Orthorhombic CdHg4SeS3Te from first principles

CdHg4SeS3Te was modelled from CdHg4Se4Te (I-4m2; itself a constructed crystal) by replacing 75% of the Se by S in an ordered pattern.

We optimised the atoms and lattice with plane-wave r2SCAN in our DFT code, keeping the symmetry. For comparison we relaxed it with PBEsol (our DFT code) and the machine-learned potential PET-OMat-S.

Computing times, on virtual CPUs of a shared AMD EPYC server
Method | k-points | One run
r2SCAN (our DFT code) | 3×3×3 | 2.2 min on 2 CPUs
r2SCAN (VASP) | 3×3×3 | not given
PBEsol (our DFT code) | 3×3×3 | 2.4 min on 1 CPU
r2SCAN+D3(BJ)-ATM (our DFT code) | 3×3×3 | 74 s on 2 CPUs
HSE06 (VASP) | 2×2×2 | not given
PET-OMat-S | n/a | under 1 s on 1 CPU
One run is the wall time to compute the 20-atom cell from scratch, at fixed geometry with those k-points, plus any analysis of its bands, orbitals and charges, which differs between methods.

The formation energy's elemental references include the S8 molecule.

The crystal is orthorhombic (C222). Its primitive cell in fractional coordinates:
a, b, c = 6.124, 6.123, 15.433 Å; α, β, γ = 101.44°, 90°, 90°
S 0.75 0.7982 0.0965
S 0.75 0.2018 0.9035
S 0.75 0.393 0.2859
S 0.25 0.8948 0.2896
S 0.75 0.607 0.7141
S 0.25 0.1052 0.7104
Se 0.25 0.2976 0.0951
Se 0.25 0.7024 0.9049
Cd 0.9839 0 0
Cd 0.5161 0.5 0
Te 0.75 0 0.5
Te 0.25 0.5 0.5
Hg 0.9972 0.195 0.382
Hg 0.5028 0.687 0.382
Hg 0.5028 0.313 0.618
Hg 0.9972 0.805 0.618
Hg 0.9991 0.3938 0.806
Hg 0.5009 0.9122 0.806
Hg 0.5009 0.0878 0.194
Hg 0.9991 0.6062 0.194

Cd has 2 S at 2.55 and 2 Se at 2.66 Å.

Property | Method and value
Formation energy (eV/atom) | r2SCAN gives −0.318, PBEsol gives −0.253, PET-OMat-S gives −0.224
Volume per atom (Å³) | r2SCAN gives 28.36, PBEsol gives 27.60, PET-OMat-S gives 29.43

It has no band gap in r2SCAN.

At 0 K, PET-OMat-S finds a vibration that is very soft or unstable. Its r2SCAN energy of mixing from CdHg4Se4Te and CdHg4S4Te in the I-4m2 structure is +7 meV/atom.